Relaxed structures from a DFT study of cyclo[CCCH2CH2CHCHCHCH2] adsorbed on Al/Ir-terminated IrAl(110)

They can include metastable forms and reference structures, such as a clean host or a free molecule. Learned potentials proposed many of the starting structures, and made any amorphous part.

A slab (Al32C8H9Ir32), relaxed in rev-vdW-DF2 with the first 32 atoms held:
81
Lattice="10.4141 0 0 -3.4714 9.8185 0 0 0 22.5" pbc="T T F"
Ir 0.868 1.227 6
Al 3.471 1.227 6
Ir 6.075 1.227 6
Al 8.678 1.227 6
Al 0 3.682 6
Ir 2.603 3.682 6
Al 5.207 3.682 6
Ir 7.81 3.682 6
Ir -0.868 6.136 6
Al 1.736 6.136 6
Ir 4.339 6.136 6
Al 6.943 6.136 6
Al -1.736 8.591 6
Ir 0.868 8.591 6
Al 3.471 8.591 6
Ir 6.075 8.591 6
Al 0 0 8.126
Ir 2.603 0 8.126
Al 5.207 0 8.126
Ir 7.81 0 8.126
Ir -0.868 2.455 8.126
Al 1.736 2.455 8.126
Ir 4.339 2.455 8.126
Al 6.943 2.455 8.126
Al -1.736 4.909 8.126
Ir 0.868 4.909 8.126
Al 3.471 4.909 8.126
Ir 6.075 4.909 8.126
Ir -2.603 7.364 8.126
Al 0 7.364 8.126
Ir 2.603 7.364 8.126
Al 5.207 7.364 8.126
Ir 0.861 1.243 10.203
Ir 6.117 1.195 10.236
Ir 2.601 3.687 10.193
Ir 7.844 3.666 10.213
Ir -0.903 6.146 10.223
Ir 4.332 6.131 10.188
Ir 0.856 8.618 10.213
Ir 6.052 8.601 10.217
Al 3.481 1.234 10.286
Al 8.674 1.234 10.309
Al 0.002 3.704 10.294
Al 5.211 3.677 10.263
Al 1.718 6.142 10.262
Al 6.938 6.127 10.289
Al -1.729 8.587 10.284
Al 3.454 8.579 10.29
Al -0.005 0.064 12.293
Ir 4.336 2.473 12.282
Ir 0.884 4.931 12.295
Ir 6.054 4.893 12.285
Ir 2.585 7.327 12.282
Ir 9.524 2.441 12.419
Al 1.748 2.488 12.416
Al 6.894 2.484 12.423
Al 5.182 7.306 12.386
Ir -2.562 7.397 12.358
Ir -0.846 9.741 12.353
Al -1.743 4.934 12.514
Al 0.026 7.336 12.537
Al 1.716 9.808 12.505
Ir 4.357 9.816 12.465
Al 3.471 4.901 12.573
C -3 8.685 14
C -2.132 9.752 14.027
C 8.248 0.826 14.525
C 9.3 1.898 14.549
C 4.953 9.22 14.577
H 2.094 1.781 14.781
H 7.273 1.171 14.893
H 8.796 2.808 14.907
C 6.257 8.502 14.967
H 4.073 8.685 14.95
C 1.381 1 15.101
H 6.04 7.425 15.059
C 0.059 1.686 15.53
H 0.349 2.685 15.895
H 1.855 0.56 16
H 6.544 8.845 15.978
H -0.357 1.16 16.409

A slab (Al32C8H9Ir32), relaxed in rev-vdW-DF2 with the first 32 atoms held:
81
Lattice="10.4141 0 0 -3.4714 9.8185 0 0 0 22.5" pbc="T T F"
Ir 0.868 1.227 6
Al 3.471 1.227 6
Ir 6.075 1.227 6
Al 8.678 1.227 6
Al 0 3.682 6
Ir 2.603 3.682 6
Al 5.207 3.682 6
Ir 7.81 3.682 6
Ir -0.868 6.136 6
Al 1.736 6.136 6
Ir 4.339 6.136 6
Al 6.943 6.136 6
Al -1.736 8.591 6
Ir 0.868 8.591 6
Al 3.471 8.591 6
Ir 6.075 8.591 6
Al 0 0 8.126
Ir 2.603 0 8.126
Al 5.207 0 8.126
Ir 7.81 0 8.126
Ir -0.868 2.455 8.126
Al 1.736 2.455 8.126
Ir 4.339 2.455 8.126
Al 6.943 2.455 8.126
Al -1.736 4.909 8.126
Ir 0.868 4.909 8.126
Al 3.471 4.909 8.126
Ir 6.075 4.909 8.126
Ir -2.603 7.364 8.126
Al 0 7.364 8.126
Ir 2.603 7.364 8.126
Al 5.207 7.364 8.126
Ir 0.9 1.215 10.221
Ir 6.079 1.235 10.195
Ir 2.564 3.711 10.23
Ir 7.796 3.668 10.184
Ir -0.906 6.135 10.204
Ir 4.309 6.171 10.234
Ir 0.877 8.6 10.193
Al 8.694 1.217 10.258
Al 3.482 1.255 10.267
Al 0 3.67 10.295
Al 5.186 3.692 10.251
Al 1.736 6.134 10.299
Al 6.917 6.121 10.29
Al -1.732 8.591 10.288
Al 3.489 8.611 10.275
Ir 6.13 8.553 10.258
Ir 2.638 0.015 12.291
Ir 7.836 0.03 12.28
Ir 9.516 2.423 12.28
Ir 4.356 2.492 12.276
Al 8.611 4.826 12.329
Ir 6.02 4.882 12.276
Al 0.023 7.315 12.259
Ir 2.604 7.433 12.329
Ir 0.843 4.921 12.378
Al 0.006 0.019 12.504
Al 5.269 0.111 12.528
Al 1.734 2.461 12.51
Al 3.435 4.92 12.52
Ir -2.542 7.367 12.473
Al 5.214 7.368 12.508
Al 6.936 2.45 12.589
C 1.303 8.066 13.911
C 0.102 8.789 13.873
C -0.189 5.56 14.32
C -1.587 6.244 14.31
H -0.428 4.532 14.632
H 8.041 5.535 14.613
C -1.959 7.595 14.633
C -0.918 8.657 14.996
H 2.723 7.001 15.103
C 1.671 7.308 15.169
H 7.519 7.695 15.194
H -1.428 9.618 15.153
C 0.781 6.056 15.413
H 1.442 5.206 15.642
H 1.604 7.987 16.038
H -0.451 8.377 15.96
H 0.178 6.229 16.325
